Relaxed point defects in N5Mg2Li11 (P63/mmc)

Each is one defect in a periodic cell, named by the atoms that it adds and removes. Nearby atoms may have rearranged, and its site needn't be the most stable one. Unless it was free, the lattice is the bulk crystal's, which may come from another functional.

One interstitial Li atom (Li199Mg36N90, charge +1), loosely relaxed in r2SCAN:
325
Lattice="10.5628 0 0 5.2814 9.1476 0 0 0 30.3915" pbc="T T T"
Li 5.295 9.124 0
Li 5.282 1.012 0.569
Li 1.851 1.073 0.604
Li 8.715 1.071 0.604
Li 3.517 4.071 0.573
Li 7.05 4.07 0.572
Li 10.563 4.122 0.568
Li 5.282 7 0.602
Li 8.858 7.085 0.57
Li 12.278 7.087 0.57
N 3.516 2.027 1.49
N 7.039 2.031 1.49
N 10.562 1.97 1.48
N 5.281 5.085 1.489
N 8.805 5.08 1.496
N 12.312 5.082 1.497
N 10.562 8.124 1.495
N 6.982 8.164 1.478
N 14.131 8.155 1.481
Mg 5.276 3.048 2.063
Mg 8.803 3.049 2.066
Mg 12.314 3.052 2.066
Mg 7.048 6.099 2.065
Mg 10.558 6.096 2.105
Mg 14.071 6.094 2.068
Mg 8.799 9.134 2.063
Mg 12.319 9.139 2.063
Mg 15.835 9.146 2.29
Li 3.512 2.025 3.475
Li 7.044 2.026 3.476
Li 10.56 2.114 3.502
Li 5.28 5.085 3.475
Li 8.794 5.076 3.489
Li 12.324 5.075 3.491
Li 7.109 8.089 3.501
Li 10.559 8.136 3.488
Li 14.005 8.087 3.503
Li 1.755 1.012 4.419
Li 5.275 1.012 4.408
Li 8.794 1.012 4.419
N 5.278 3.046 4.43
N 8.806 3.05 4.42
N 12.312 3.05 4.421
Li 3.516 4.059 4.406
Li 7.034 4.059 4.407
N 7.045 6.101 4.419
N 10.559 6.095 4.442
N 14.073 6.1 4.42
Li 5.274 7.107 4.419
N 8.797 9.137 4.419
N 12.32 9.136 4.421
Li 10.555 4.081 4.461
Li 8.814 7.099 4.457
Li 12.298 7.099 4.458
N 15.841 9.144 4.468
Li 3.527 2.036 5.568
Li 7.026 2.037 5.568
Li 10.558 2.005 5.583
Li 5.277 5.066 5.567
Li 8.788 5.073 5.58
Li 12.329 5.073 5.581
Li 7.017 8.14 5.582
Li 10.558 8.138 5.58
Li 14.099 8.139 5.583
Li 3.51 0.003 6.518
Li 7.043 0.003 6.518
Li 1.759 3.038 6.519
Li 5.277 3.046 6.523
Li 8.796 3.038 6.518
Li 3.526 6.098 6.518
Li 7.029 6.098 6.518
Li 10.558 6.095 6.524
Li 15.84 9.144 6.549
Li 1.76 1.017 7.619
Li 5.28 1.016 7.608
Li 8.8 1.017 7.619
N 3.516 2.03 7.587
N 7.037 2.03 7.587
N 10.558 2.028 7.597
Li 3.52 4.066 7.608
Li 7.041 4.066 7.608
Li 10.561 4.065 7.608
N 5.277 5.079 7.587
N 8.796 5.078 7.592
N 12.319 5.078 7.593
Li 5.28 7.113 7.619
Li 8.8 7.115 7.608
Li 12.323 7.115 7.607
N 7.036 8.128 7.596
N 10.558 8.129 7.592
N 14.08 8.128 7.597
Li 5.278 3.046 8.697
Li 8.8 3.05 8.697
Li 12.317 3.05 8.698
Li 7.042 6.095 8.697
Li 10.559 6.096 8.7
Li 14.075 6.095 8.697
Li 8.801 9.142 8.697
Li 12.317 9.142 8.697
Li 15.84 9.145 8.712
Li 3.516 2.029 9.635
Li 7.038 2.029 9.635
Li 10.558 2.035 9.64
Li 5.277 5.08 9.635
Li 8.798 5.079 9.638
Li 12.319 5.079 9.639
Li 7.042 8.126 9.639
Li 10.559 8.128 9.638
Li 14.074 8.126 9.64
N 5.278 3.047 10.748
N 8.799 3.047 10.75
N 7.038 6.096 10.75
N 8.799 9.145 10.75
N 12.319 9.145 10.75
Li 1.754 1.011 10.796
Li 5.275 1.012 10.795
Li 8.795 1.011 10.796
N 12.319 3.047 10.75
Li 3.514 4.06 10.795
Li 7.035 4.06 10.794
Li 10.556 4.061 10.798
N 10.559 6.096 10.752
N 14.08 6.096 10.75
Li 5.275 7.109 10.796
Li 8.796 7.109 10.797
Li 12.316 7.109 10.798
N 15.84 9.145 10.756
Li 3.517 2.03 11.722
Li 7.038 2.03 11.722
Li 10.559 2.029 11.724
Li 5.278 5.08 11.721
Li 8.798 5.079 11.723
Li 12.32 5.079 11.723
Li 7.037 8.129 11.723
Li 10.559 8.129 11.723
Li 14.081 8.129 11.724
Mg 5.278 3.046 13.146
Mg 8.799 3.047 13.146
Mg 12.32 3.046 13.146
Mg 7.038 6.096 13.146
Mg 10.559 6.095 13.146
Mg 14.08 6.096 13.146
Mg 8.799 9.145 13.146
Mg 12.319 9.145 13.146
Mg 15.841 9.145 13.145
N 3.519 2.031 13.7
N 7.04 2.031 13.7
N 10.56 2.031 13.701
N 5.279 5.08 13.7
N 8.8 5.08 13.7
N 12.321 5.08 13.7
N 7.04 8.129 13.7
N 10.56 8.129 13.7
N 14.081 8.13 13.701
Li 1.761 1.018 14.635
Li 5.283 1.018 14.635
Li 8.804 1.018 14.635
Li 3.522 4.067 14.635
Li 7.043 4.067 14.635
Li 10.564 4.067 14.635
Li 5.283 7.116 14.635
Li 8.803 7.116 14.635
Li 12.325 7.116 14.635
Li 3.519 2.032 15.757
Li 7.041 2.032 15.757
Li 10.561 2.032 15.757
Li 5.28 5.081 15.757
Li 8.801 5.081 15.757
Li 12.322 5.081 15.757
Li 7.04 8.13 15.757
Li 10.561 8.13 15.757
Li 14.082 8.13 15.757
N 1.763 1.019 16.691
N 5.284 1.019 16.691
N 8.804 1.018 16.691
N 3.523 4.068 16.691
N 7.044 4.068 16.691
N 10.565 4.068 16.691
N 5.283 7.117 16.691
N 8.805 7.117 16.692
N 12.325 7.117 16.691
Mg 0.004 0.003 17.247
Mg 3.524 0.003 17.247
Mg 7.045 0.003 17.247
Mg 1.764 3.053 17.247
Mg 5.285 3.053 17.247
Mg 8.806 3.052 17.247
Mg 3.524 6.102 17.247
Mg 7.045 6.102 17.247
Mg 10.566 6.102 17.247
Li 1.763 1.019 18.668
Li 5.285 1.019 18.669
Li 8.807 1.019 18.668
Li 3.524 4.069 18.669
Li 7.046 4.069 18.669
Li 10.566 4.069 18.67
Li 5.285 7.119 18.668
Li 8.806 7.118 18.67
Li 12.327 7.118 18.67
N 0.004 0.003 19.635
N 3.525 0.003 19.641
N 7.045 0.003 19.641
Li 3.528 2.039 19.594
Li 7.048 2.039 19.594
Li 10.569 2.039 19.596
N 1.764 3.052 19.641
N 5.285 3.052 19.639
N 8.806 3.052 19.641
Li 5.288 5.087 19.595
Li 8.809 5.088 19.597
Li 12.329 5.088 19.598
N 3.524 6.101 19.642
N 7.045 6.101 19.641
N 10.566 6.102 19.644
Li 7.049 8.137 19.596
Li 10.569 8.137 19.598
Li 14.09 8.137 19.596
Li 1.769 1.023 20.752
Li 5.285 1.02 20.753
Li 8.802 1.022 20.752
Li 3.525 4.069 20.753
Li 7.046 4.069 20.753
Li 10.567 4.069 20.756
Li 5.285 7.114 20.752
Li 8.806 7.119 20.757
Li 12.328 7.119 20.757
Li 0.004 0.004 21.68
Li 3.527 0.007 21.694
Li 7.043 0.007 21.694
Li 1.768 3.053 21.694
Li 5.285 3.053 21.691
Li 8.803 3.053 21.694
Li 3.526 6.098 21.694
Li 7.044 6.098 21.694
Li 10.567 6.102 21.694
N 1.764 1.02 22.795
N 5.286 1.019 22.798
N 8.808 1.02 22.795
Li 3.521 2.033 22.783
Li 7.044 2.033 22.783
Li 10.564 2.035 22.773
N 3.524 4.07 22.799
N 7.047 4.07 22.799
N 10.567 4.069 22.804
Li 5.282 5.084 22.783
Li 8.803 5.083 22.783
Li 12.324 5.083 22.783
N 5.286 7.12 22.795
N 8.806 7.119 22.805
N 12.328 7.119 22.804
Li 7.044 8.132 22.772
Li 10.564 8.132 22.783
Li 14.084 8.132 22.772
Li 0.004 0.003 23.844
Li 5.285 3.052 23.867
Li 8.814 3.051 23.872
Li 12.32 3.051 23.873
Li 7.048 6.111 23.873
Li 10.566 6.102 23.868
Li 14.085 6.111 23.873
Li 8.8 9.145 23.873
Li 12.333 9.145 23.872
Li 1.744 1.009 24.808
Li 5.286 1.008 24.809
Li 8.827 1.01 24.808
Li 3.517 4.076 24.811
Li 7.055 4.076 24.81
Li 10.566 4.082 24.823
Li 5.286 7.141 24.809
Li 8.818 7.112 24.823
Li 12.316 7.113 24.823
N 0.003 0.004 25.925
Li 7.03 2.05 25.931
Li 3.546 2.05 25.931
N 5.285 3.053 25.948
Li 5.288 5.068 25.934
N 3.524 0.012 25.97
N 7.046 0.012 25.97
Li 10.569 2.041 25.971
N 1.771 3.048 25.971
N 8.799 3.048 25.97
Li 8.81 5.089 25.983
Li 12.328 5.089 25.983
N 3.532 6.099 25.971
N 7.038 6.1 25.971
N 10.566 6.101 25.961
Li 7.05 8.137 25.971
Li 10.57 8.135 25.984
Li 14.088 8.137 25.97
Li 5.284 1.014 26.899
Li 1.838 1.063 26.888
Li 8.733 1.061 26.888
Li 3.519 4.073 26.902
Li 7.05 4.072 26.902
Li 10.566 4.062 26.916
Li 5.283 7.038 26.889
Li 8.8 7.121 26.916
Li 12.334 7.12 26.916
Mg 0.005 0.009 28.101
Mg 3.528 0.009 28.322
Mg 7.042 0.01 28.322
Mg 8.8 3.049 28.323
Mg 1.77 3.052 28.325
Mg 5.286 3.054 28.285
Mg 3.533 6.096 28.327
Mg 7.038 6.097 28.323
Mg 10.568 6.104 28.325
N 1.715 0.991 28.911
N 5.283 1.026 28.894
N 8.854 0.985 28.911
N 3.529 4.064 28.896
N 7.043 4.066 28.896
N 10.564 4.068 28.902
N 8.804 7.117 28.901
N 12.33 7.118 28.902
N 5.283 7.182 28.913
Li 3.566 2.059 29.823
Li 6.993 2.059 29.822
Li 10.559 2.136 29.787
Li 5.282 5.017 29.821
Li 8.794 5.077 29.82
Li 12.328 5.077 29.82
Li 7.142 8.073 29.787
Li 10.564 8.137 29.818
Li 13.99 8.079 29.788

One interstitial Mg atom (Li198Mg37N90, charge +2), loosely relaxed in r2SCAN:
325
Lattice="10.5628 0 0 5.2814 9.1476 0 0 0 30.3915" pbc="T T T"
Mg 10.537 0.004 0.01
Li 5.286 1.008 0.589
Li 1.957 1.112 0.599
Li 8.615 1.126 0.64
Li 3.496 4.066 0.623
Li 7.078 4.07 0.59
Li 10.56 4.247 0.569
Li 5.299 6.892 0.608
Li 12.201 7.041 0.559
Li 8.891 7.058 0.613
N 10.56 1.902 1.459
N 3.522 2.04 1.499
N 7.043 2.029 1.503
N 5.274 5.07 1.507
N 8.813 5.091 1.514
N 12.309 5.087 1.501
N 10.555 8.115 1.513
N 6.961 8.176 1.464
N 14.185 8.191 1.452
Mg 3.522 0.01 2.097
Mg 5.298 3.038 2.092
Mg 12.286 3.039 2.076
Mg 8.814 3.067 2.093
Mg 7.033 6.079 2.104
Mg 14.064 6.123 2.078
Mg 12.308 9.115 2.087
Mg 10.576 6.097 2.178
Mg 5.309 9.125 2.407
Li 7.124 1.942 3.496
Li 3.525 2.134 3.497
Li 10.499 2.109 3.542
Li 12.392 5.004 3.512
Li 5.167 5.074 3.501
Li 8.827 5.147 3.529
Li 7.206 8.009 3.546
Li 10.486 8.13 3.527
Li 14.027 8.143 3.537
Li 7.03 4.049 4.216
Li 1.778 1.01 4.321
Li 12.294 7.095 4.341
Li 5.285 1.024 4.387
N 12.306 3.033 4.404
N 5.28 3.059 4.436
N 8.799 3.051 4.406
N 7.057 6.08 4.417
N 10.573 6.1 4.442
N 14.061 6.118 4.4
N 8.798 9.134 4.419
N 12.329 9.12 4.401
N 0.009 0.002 4.51
Li 10.557 4.083 4.484
Li 5.288 7.092 4.452
Li 8.802 1.009 4.582
Li 3.515 4.064 4.584
Li 8.829 7.088 4.634
Li 3.498 1.846 5.591
Li 10.755 2.011 5.616
Li 6.911 2.215 5.587
Li 8.68 4.88 5.605
Li 5.518 5.049 5.588
Li 12.207 5.232 5.608
Li 14.045 7.966 5.613
Li 10.743 8.181 5.608
Li 6.901 8.29 5.624
Li 7.193 0.152 6.539
Li 1.911 3.17 6.542
Li 3.595 5.895 6.535
Li 10.36 6.147 6.548
Li 10.371 0.049 6.603
Li 8.852 2.837 6.556
Li 5.092 3.096 6.573
Li 7.169 6.235 6.567
Li 8.84 8.954 6.564
Li 1.767 1.016 7.517
Li 7.05 4.059 7.516
Li 12.325 7.113 7.478
Li 5.289 1.01 7.574
N 3.514 2.038 7.592
N 7.057 2.029 7.587
N 10.555 2.013 7.607
Li 10.567 4.063 7.563
N 5.282 5.061 7.587
N 8.791 5.089 7.597
N 12.343 5.072 7.593
Li 5.281 7.109 7.592
N 7.054 8.127 7.611
N 10.551 8.11 7.596
N 14.071 8.14 7.605
Li 8.803 1.014 7.828
Li 3.525 4.065 7.806
Li 8.805 7.111 7.812
Li 3.482 0.207 8.734
Li 12.157 2.909 8.721
Li 5.491 2.971 8.733
Li 8.771 3.261 8.731
Li 6.882 5.945 8.734
Li 10.778 6.025 8.721
Li 14.015 6.31 8.719
Li 12.165 8.979 8.719
Li 5.503 9.073 8.758
Li 7.249 1.87 9.653
Li 10.341 1.933 9.667
Li 3.543 2.284 9.656
Li 12.526 4.923 9.661
Li 5.042 4.979 9.653
Li 8.837 5.333 9.659
Li 7.262 7.968 9.667
Li 10.333 8.018 9.661
Li 14.11 8.372 9.662
Li 1.762 1.009 10.709
Li 5.282 1.007 10.719
Li 7.04 4.057 10.696
Li 10.562 4.058 10.729
Li 5.281 7.105 10.728
Li 12.322 7.108 10.702
N 7.067 0.004 10.76
N 10.545 0.01 10.776
N 8.803 3.017 10.764
N 1.783 3.054 10.761
N 5.26 3.059 10.761
N 3.519 6.068 10.759
N 7.068 6.103 10.767
N 10.546 6.108 10.761
N 8.804 9.114 10.767
Li 8.8 1.007 11.087
Li 3.518 4.057 11.09
Li 8.804 7.104 11.1
Li 3.519 1.928 11.722
Li 6.964 2.09 11.721
Li 10.653 2.064 11.729
Li 8.788 4.973 11.723
Li 5.376 5.112 11.722
Li 12.246 5.142 11.723
Li 14.074 8.028 11.725
Li 6.963 8.188 11.726
Li 10.657 8.168 11.726
Mg 7.056 0.006 13.163
Mg 5.269 3.047 13.163
Mg 8.805 3.03 13.163
Mg 1.775 3.055 13.16
Mg 3.525 6.079 13.162
Mg 7.055 6.104 13.16
Mg 10.549 6.096 13.163
Mg 8.805 9.129 13.162
Mg 15.83 9.146 13.161
N 3.522 2.026 13.704
N 7.042 2.032 13.705
N 10.568 2.03 13.71
N 5.286 5.078 13.708
N 8.803 5.075 13.705
N 12.324 5.081 13.704
N 7.042 8.129 13.706
N 10.568 8.127 13.71
N 14.084 8.124 13.706
Li 1.757 1.023 14.631
Li 5.287 1.007 14.639
Li 7.039 4.072 14.633
Li 10.571 4.054 14.638
Li 5.289 7.105 14.637
Li 12.321 7.12 14.632
Li 8.818 1.021 14.665
Li 3.534 4.071 14.665
Li 8.814 7.12 14.665
Li 3.522 2.023 15.753
Li 7.041 2.038 15.754
Li 10.573 2.034 15.785
Li 5.29 5.084 15.785
Li 8.806 5.072 15.753
Li 12.321 5.087 15.755
Li 7.038 8.137 15.753
Li 10.572 8.132 15.785
Li 14.087 8.121 15.752
N 1.763 1.023 16.698
N 5.288 1.013 16.701
N 8.815 1.023 16.704
N 3.533 4.073 16.706
N 7.043 4.072 16.7
N 10.57 4.063 16.7
N 5.288 7.111 16.698
N 8.815 7.121 16.705
N 12.325 7.121 16.701
Mg 7.067 0.013 17.248
Mg 7.067 6.113 17.249
Mg 3.513 0.013 17.25
Mg 5.288 3.035 17.252
Mg 1.784 3.063 17.251
Mg 8.795 3.062 17.253
Mg 10.57 6.085 17.251
Mg 14.076 6.113 17.252
Mg 5.289 9.133 17.252
Li 5.294 0.923 18.681
Li 1.689 1.059 18.677
Li 8.886 1.066 18.68
Li 10.576 3.987 18.681
Li 3.599 4.12 18.682
Li 6.973 4.115 18.679
Li 5.296 7.039 18.678
Li 8.884 7.167 18.686
Li 12.251 7.162 18.683
Li 3.535 2.042 19.489
Li 7.05 2.043 19.509
Li 8.812 5.09 19.503
Li 12.334 5.091 19.524
Li 7.054 8.141 19.522
Li 14.094 8.141 19.498
N 0.006 0.005 19.636
N 3.53 0.008 19.65
N 1.771 3.053 19.649
N 7.049 0.005 19.65
Li 10.574 2.043 19.72
N 5.288 3.059 19.654
N 8.809 3.055 19.651
Li 5.292 5.092 19.72
N 3.53 6.106 19.656
N 7.049 6.103 19.655
N 10.568 6.102 19.655
Li 10.573 8.137 19.733
Li 8.652 0.937 20.755
Li 1.939 0.957 20.753
Li 5.278 1.212 20.758
Li 3.388 3.973 20.756
Li 7.201 3.99 20.755
Li 10.558 4.246 20.762
Li 8.656 7.019 20.767
Li 12.498 7.04 20.766
Li 5.275 7.29 20.753
Li 10.579 0.222 21.66
Li 8.974 2.951 21.692
Li 12.158 2.966 21.691
Li 5.296 3.272 21.701
Li 3.715 5.982 21.702
Li 6.853 5.997 21.7
Li 10.579 6.308 21.691
Li 8.988 9.047 21.688
Li 12.145 9.064 21.69
Li 3.524 2.035 22.67
Li 7.046 2.036 22.685
Li 8.802 5.089 22.676
Li 12.33 5.089 22.689
Li 7.046 8.133 22.663
Li 14.087 8.133 22.653
N 1.75 1.035 22.802
N 5.288 1.001 22.814
N 8.828 1.032 22.804
N 3.542 4.078 22.814
N 7.036 4.082 22.815
N 10.569 4.056 22.818
N 5.288 7.102 22.806
N 8.829 7.136 22.825
N 12.313 7.139 22.826
Li 10.566 2.043 22.944
Li 10.567 8.136 22.949
Li 5.285 5.087 22.984
Li 5.28 8.978 23.811
Li 3.361 0.098 23.855
Li 7.222 0.083 23.856
Li 5.279 2.858 23.869
Li 1.921 3.136 23.861
Li 8.664 3.151 23.866
Li 10.561 5.925 23.854
Li 7.223 6.211 23.877
Li 13.921 6.226 23.881
Li 5.294 0.753 24.811
Li 1.549 1.112 24.795
Li 9.021 1.118 24.799
Li 10.58 3.888 24.821
Li 3.701 4.19 24.807
Li 6.864 4.183 24.806
Li 5.293 6.951 24.801
Li 12.095 7.241 24.832
Li 9.038 7.252 24.831
Li 3.558 2.054 25.81
Li 7.022 2.056 25.814
N 10.568 0.028 25.904
Li 8.81 5.097 25.875
Li 12.33 5.097 25.887
Li 7.06 8.144 25.864
Li 14.083 8.147 25.861
N 3.549 0.004 25.996
N 7.025 0.004 26.001
N 1.758 3.036 25.994
N 8.817 3.036 26.001
N 5.286 3.082 25.968
N 3.562 6.094 26.011
N 7.01 6.095 26.01
N 10.566 6.124 25.98
Li 5.29 5.066 26.145
Li 10.57 2.06 26.163
Li 10.571 8.129 26.266
Li 8.64 1.049 26.872
Li 1.928 1.05 26.861
Li 5.286 1.092 26.878
Li 3.443 4.034 26.889
Li 7.135 4.04 26.891
Li 10.561 4.153 26.911
Li 5.283 7.109 26.87
Li 8.712 7.07 26.912
Li 12.427 7.077 26.911
Mg 10.571 0.031 28.008
Mg 5.29 3.065 28.231
Mg 3.536 0.009 28.312
Mg 7.032 0.007 28.323
Mg 1.762 3.044 28.315
Mg 8.812 3.047 28.324
Mg 3.559 6.086 28.325
Mg 7.013 6.09 28.323
Mg 10.569 6.116 28.318
N 1.676 0.971 28.943
N 5.283 1.037 28.895
N 3.539 4.055 28.904
N 7.035 4.06 28.906
N 10.568 4.08 28.912
N 8.805 7.116 28.912
N 12.327 7.113 28.906
N 8.899 0.967 28.957
N 5.285 7.248 28.959
Li 3.633 2.106 29.818
Li 6.939 2.094 29.818
Li 10.564 2.268 29.824
Li 8.779 5.094 29.803
Li 12.353 5.066 29.797
Li 7.222 8.028 29.784
Li 13.9 8.02 29.781
Li 10.539 8.148 29.832
Li 5.274 4.911 29.858

N in place of one Li atom (Li197Mg36N91, charge +2), loosely relaxed in r2SCAN:
324
Lattice="10.5628 0 0 5.2814 9.1476 0 0 0 30.3915" pbc="T T T"
N 10.555 2.027 0.159
Li 3.549 4.083 0.449
Li 7.017 4.076 0.449
Li 1.916 0.927 0.462
Li 8.649 0.929 0.461
Li 5.282 0.998 0.532
Li 10.563 4.247 0.463
Li 5.279 7.09 0.451
Li 8.823 7.128 0.533
Li 12.306 7.125 0.532
N 10.568 2.039 1.357
N 3.522 2.014 1.482
N 7.039 2.015 1.482
N 5.28 5.081 1.455
N 8.815 5.092 1.479
N 12.308 5.093 1.482
N 7.057 8.138 1.479
N 10.561 8.13 1.49
N 14.067 8.139 1.481
Mg 5.279 3.059 2.024
Mg 3.528 6.092 2.023
Mg 7.032 6.093 2.014
Mg 10.559 6.127 2.076
Mg 8.825 9.131 2.075
Mg 12.296 9.131 2.075
Mg 2.018 3.197 2.188
Mg 8.542 3.198 2.188
Mg 5.281 8.848 2.188
Li 10.564 2.037 3.449
Li 3.633 1.964 3.502
Li 6.926 1.967 3.501
Li 5.285 5.087 3.466
Li 8.798 5.212 3.5
Li 12.319 5.21 3.502
Li 7.152 8.059 3.5
Li 10.56 8.131 3.507
Li 13.972 8.063 3.501
N 10.561 0.022 4.332
Li 8.778 1.001 4.346
N 8.819 3.036 4.333
N 12.305 3.038 4.334
Li 1.777 1 4.352
N 5.28 3.031 4.408
Li 3.521 4.064 4.425
Li 7.036 4.062 4.431
Li 10.557 4.086 4.361
N 7.054 6.104 4.407
N 10.56 6.105 4.44
N 14.067 6.106 4.407
Li 5.276 7.11 4.438
N 8.806 9.142 4.44
N 12.316 9.143 4.441
Li 5.277 0.981 4.526
Li 8.825 7.127 4.523
Li 12.291 7.127 4.52
Li 10.558 2.024 5.519
Li 3.484 2.019 5.583
Li 7.075 2.011 5.583
Li 5.276 5.073 5.58
Li 8.825 5.065 5.584
Li 12.299 5.063 5.583
Li 10.56 8.125 5.622
Li 7.044 8.167 5.583
Li 14.074 8.171 5.583
Li 10.56 0.037 6.538
Li 5.282 3.021 6.51
Li 8.841 3.027 6.537
Li 12.277 3.026 6.536
Li 7.05 6.108 6.509
Li 14.069 6.112 6.509
Li 3.513 0.008 6.558
Li 7.043 0.005 6.561
Li 10.563 6.08 6.558
N 10.559 2.03 7.523
Li 1.76 1.017 7.639
Li 5.281 1.021 7.642
Li 8.803 1.017 7.639
N 3.513 2.032 7.57
N 7.044 2.032 7.57
Li 3.522 4.066 7.584
Li 7.041 4.066 7.587
Li 10.563 4.064 7.646
N 5.279 5.08 7.574
N 8.8 5.073 7.57
N 12.319 5.073 7.571
Li 5.281 7.115 7.595
Li 8.799 7.113 7.631
Li 12.327 7.113 7.634
N 7.034 8.133 7.57
N 10.56 8.129 7.606
N 14.085 8.133 7.57
Li 1.799 3.066 8.71
Li 5.277 3.082 8.688
Li 8.76 3.066 8.71
Li 3.54 6.076 8.687
Li 7.017 6.078 8.687
Li 10.559 6.11 8.724
Li 5.279 9.109 8.711
Li 8.803 9.137 8.724
Li 12.317 9.138 8.726
Li 3.546 2.032 9.646
Li 7.009 2.035 9.646
Li 10.56 2.035 9.616
Li 8.785 5.097 9.646
Li 12.333 5.097 9.646
Li 7.043 8.101 9.646
Li 14.078 8.1 9.646
Li 5.279 5.085 9.654
Li 10.559 8.132 9.667
N 5.278 3.046 10.725
N 8.798 3.047 10.729
N 12.321 3.047 10.729
N 7.039 6.096 10.725
N 10.559 6.096 10.745
N 14.081 6.095 10.725
N 5.278 9.143 10.729
N 8.8 9.145 10.745
N 12.319 9.144 10.746
Li 1.753 1.012 10.783
Li 5.275 1.013 10.829
Li 8.798 1.012 10.781
Li 3.515 4.06 10.804
Li 7.035 4.061 10.806
Li 10.557 4.058 10.789
Li 5.275 7.109 10.812
Li 8.795 7.109 10.824
Li 12.318 7.109 10.823
Li 3.5 2.027 11.731
Li 7.055 2.026 11.731
Li 10.558 2.027 11.724
Li 5.277 5.076 11.734
Li 8.807 5.068 11.731
Li 12.311 5.068 11.731
Li 7.035 8.144 11.731
Li 10.559 8.126 11.743
Li 14.082 8.144 11.731
Mg 5.278 3.042 13.165
Mg 8.801 3.045 13.175
Mg 12.317 3.045 13.174
Mg 7.041 6.097 13.164
Mg 10.559 6.093 13.17
Mg 14.077 6.097 13.165
Mg 8.797 9.146 13.171
Mg 12.32 9.145 13.171
Mg 15.84 9.146 13.174
N 3.517 2.031 13.705
N 7.04 2.031 13.705
N 10.56 2.03 13.71
N 5.279 5.08 13.705
N 8.799 5.079 13.705
N 12.321 5.079 13.705
N 7.038 8.129 13.705
N 10.559 8.128 13.713
N 14.081 8.129 13.705
Li 1.755 1.021 14.659
Li 5.281 1.009 14.657
Li 8.809 1.02 14.659
Li 3.53 4.071 14.653
Li 7.034 4.072 14.653
Li 10.563 4.059 14.659
Li 5.282 7.106 14.654
Li 8.81 7.119 14.656
Li 12.316 7.12 14.657
Li 3.519 2.033 15.769
Li 7.039 2.033 15.768
Li 10.56 2.031 15.799
Li 5.279 5.08 15.795
Li 8.798 5.081 15.769
Li 12.323 5.08 15.768
Li 7.039 8.128 15.768
Li 10.56 8.129 15.797
Li 14.082 8.128 15.769
N 1.757 1.021 16.7
N 5.282 1.013 16.698
N 8.808 1.02 16.7
N 3.526 4.069 16.698
N 7.039 4.07 16.698
N 10.563 4.062 16.7
N 5.282 7.111 16.698
N 8.807 7.118 16.698
N 12.321 7.119 16.698
Mg 3.509 0.01 17.266
Mg 7.057 0.011 17.266
Mg 5.285 3.036 17.265
Mg 1.776 3.061 17.267
Mg 8.789 3.059 17.267
Mg 7.056 6.109 17.266
Mg 10.566 6.084 17.265
Mg 14.072 6.108 17.265
Mg 5.284 9.133 17.267
Li 5.28 0.942 18.681
Li 1.697 1.061 18.684
Li 8.873 1.054 18.684
Li 10.561 3.99 18.684
Li 3.597 4.106 18.685
Li 6.974 4.113 18.686
Li 5.28 7.034 18.686
Li 8.872 7.151 18.681
Li 12.261 7.159 18.681
Li 3.525 2.038 19.53
Li 7.047 2.038 19.513
Li 8.807 5.086 19.532
Li 12.328 5.086 19.511
Li 7.046 8.136 19.512
Li 14.089 8.136 19.531
N 0.003 0.001 19.645
N 3.521 0.002 19.639
N 7.044 0.004 19.637
N 5.285 3.049 19.639
N 1.762 3.053 19.644
N 8.802 3.051 19.644
N 7.045 6.103 19.639
N 10.566 6.099 19.639
N 14.083 6.101 19.639
Li 10.567 2.037 19.723
Li 5.286 5.087 19.732
Li 10.567 8.136 19.717
Li 1.898 0.929 20.76
Li 8.66 0.947 20.76
Li 5.292 1.176 20.757
Li 3.37 3.992 20.766
Li 7.187 3.973 20.767
Li 10.575 4.231 20.76
Li 8.664 7.049 20.757
Li 12.456 7.028 20.757
Li 5.294 7.29 20.768
Li 10.557 0.203 21.708
Li 12.157 2.946 21.707
Li 8.981 2.958 21.708
Li 5.274 3.233 21.692
Li 3.683 6.017 21.692
Li 6.893 6.004 21.692
Li 10.556 6.285 21.698
Li 8.967 9.064 21.698
Li 12.169 9.051 21.696
Li 3.52 2.035 22.691
Li 7.042 2.034 22.677
Li 8.801 5.081 22.691
Li 12.324 5.081 22.678
Li 7.039 8.131 22.679
Li 14.084 8.131 22.69
N 1.752 1.025 22.799
N 5.286 1.006 22.795
N 8.816 1.027 22.798
N 3.541 4.081 22.808
N 7.025 4.079 22.809
N 10.568 4.056 22.799
N 5.286 7.096 22.81
N 8.816 7.125 22.795
N 12.314 7.124 22.795
Li 5.281 5.082 22.929
Li 10.562 8.131 22.945
Li 10.562 2.033 22.966
Li 3.351 0.095 23.87
Li 7.209 0.107 23.867
Li 5.292 2.874 23.859
Li 1.946 3.167 23.883
Li 8.613 3.153 23.884
Li 10.574 5.906 23.87
Li 7.193 6.195 23.858
Li 13.93 6.185 23.859
Li 5.291 8.934 23.884
Li 5.28 0.812 24.794
Li 1.551 1.148 24.805
Li 9.021 1.138 24.805
Li 10.56 3.82 24.805
Li 3.765 4.202 24.834
Li 6.808 4.212 24.835
Li 5.28 6.842 24.836
Li 8.985 7.215 24.795
Li 12.151 7.228 24.794
Li 7.046 8.149 25.849
Li 3.512 2.034 25.857
Li 7.058 2.031 25.851
Li 8.817 5.079 25.855
Li 12.318 5.078 25.85
Li 14.089 8.149 25.857
N 10.565 0.053 25.969
N 8.847 3.026 25.97
N 12.286 3.029 25.971
N 5.284 3.069 25.964
N 3.536 6.092 25.964
N 7.033 6.095 25.963
N 10.565 6.131 25.968
N 8.83 9.135 25.967
N 12.298 9.135 25.963
Li 10.568 8.136 26.15
Li 10.569 2.039 26.177
Li 5.289 5.09 26.276
Li 1.818 0.98 26.884
Li 8.748 0.988 26.884
Li 5.282 1.118 26.856
Li 3.359 3.977 26.899
Li 7.215 3.965 26.902
Li 10.564 4.136 26.884
Li 8.722 7.071 26.856
Li 12.407 7.062 26.856
Li 5.286 7.321 26.904
Mg 5.283 3.077 28.235
Mg 3.547 6.092 28.234
Mg 7.023 6.088 28.232
Mg 10.563 6.169 28.247
Mg 8.864 9.115 28.246
Mg 12.265 9.113 28.24
Mg 10.562 0.108 28.434
Mg 8.895 3 28.43
Mg 12.243 3.002 28.42
N 1.86 0.965 28.888
N 5.282 1.027 28.876
N 8.702 0.962 28.886
N 3.512 4.064 28.873
N 7.057 4.059 28.874
N 10.568 4.177 28.889
N 5.284 7.134 28.875
N 8.796 7.112 28.88
N 12.331 7.11 28.877
Li 3.59 2.022 29.734
Li 6.968 2.017 29.731
Li 8.77 5.149 29.737
Li 12.349 5.147 29.735
Li 7.085 8.069 29.736
Li 14.033 8.075 29.732
Li 5.281 5.082 29.759
Li 10.562 8.131 29.817
